Relaxed point defects in W2N3 (Cm)

Each is one defect in a periodic cell, named by the atoms that it adds and removes. Nearby atoms may have rearranged, and its site needn't be the most stable one. Unless it was free, the lattice is the bulk crystal's, which may come from another functional.

One N vacancy (N47W32, net moment 1 μB), relaxed in r2SCAN:
79
Lattice="-9.9825 0 -0.0009 1.6808 8.5913 -5.0704 1.6808 -8.5913 -5.0704" pbc="T T T"
N -5.792 -1.371 -8.801
N -0.807 -1.357 -8.798
N -3.209 0.001 -8.784
N 1.79 0.029 -8.793
N -5.82 1.364 -8.795
N -0.805 1.361 -8.798
W -6.549 -0.073 -7.472
W -4.095 -4.303 -7.412
W 0.884 -4.277 -7.411
W -1.6 0.005 -7.408
W -4.117 4.284 -7.41
W 0.889 4.299 -7.424
N -4.917 -5.725 -6.272
N 0.074 -5.715 -6.275
N -7.493 -4.288 -6.258
N -2.5 -4.289 -6.255
N -4.909 -2.863 -6.266
N 0.072 -2.855 -6.269
N -7.418 -1.431 -6.261
N -2.415 -1.427 -6.27
N 0.018 0.008 -6.274
N -2.408 1.436 -6.274
N -4.935 2.847 -6.275
N -2.505 4.294 -6.258
N -4.923 5.716 -6.275
N 0.072 5.728 -6.275
N -4.999 0.034 -6.24
N 0.103 2.861 -6.249
N -7.499 4.263 -6.25
W -5.806 -4.291 -5.069
W -0.816 -4.29 -5.068
W -8.279 0.008 -5.103
W -3.306 0.005 -5.073
W -5.818 4.281 -5.07
W -0.817 4.301 -5.071
W -0.782 -7.139 -4.954
W -8.27 -5.738 -4.951
W -5.778 -1.436 -4.952
W -8.271 5.743 -4.958
W -5.767 7.141 -4.951
W -5.776 -7.139 -4.943
W -3.278 -5.741 -4.947
W -8.268 -2.843 -4.947
W -3.279 -2.844 -4.94
W -0.777 -1.441 -4.947
W -5.771 1.446 -4.942
W -0.762 1.447 -4.949
W -3.278 2.849 -4.947
W -8.284 2.874 -4.899
W -3.279 5.743 -4.949
W -0.784 7.151 -4.946
N -4.983 -5.653 -3.722
N 0.008 -5.651 -3.726
N -7.388 -4.293 -3.713
N -2.396 -4.297 -3.707
N -4.986 -2.934 -3.727
N 0.01 -2.933 -3.717
N -2.486 -1.353 -3.723
N -7.478 -1.339 -3.737
N -4.892 0.011 -3.71
N 0.114 0.007 -3.718
N -7.473 1.37 -3.746
N -2.479 1.361 -3.727
N -4.98 2.942 -3.711
N 0.015 2.951 -3.702
N -7.398 4.307 -3.697
N -2.397 4.301 -3.712
N -4.984 5.651 -3.73
N 0.007 5.663 -3.726
W -8.28 0.019 -2.368
W -3.292 0.006 -2.352
N -9.08 -1.426 -1.211
N -4.101 -1.427 -1.204
N -6.683 0.007 -1.186
N -1.689 0.005 -1.195
N -9.088 1.442 -1.208
N -4.103 1.434 -1.203
W -4.995 0.002 -0.001
W -0.001 0.005 -0.018
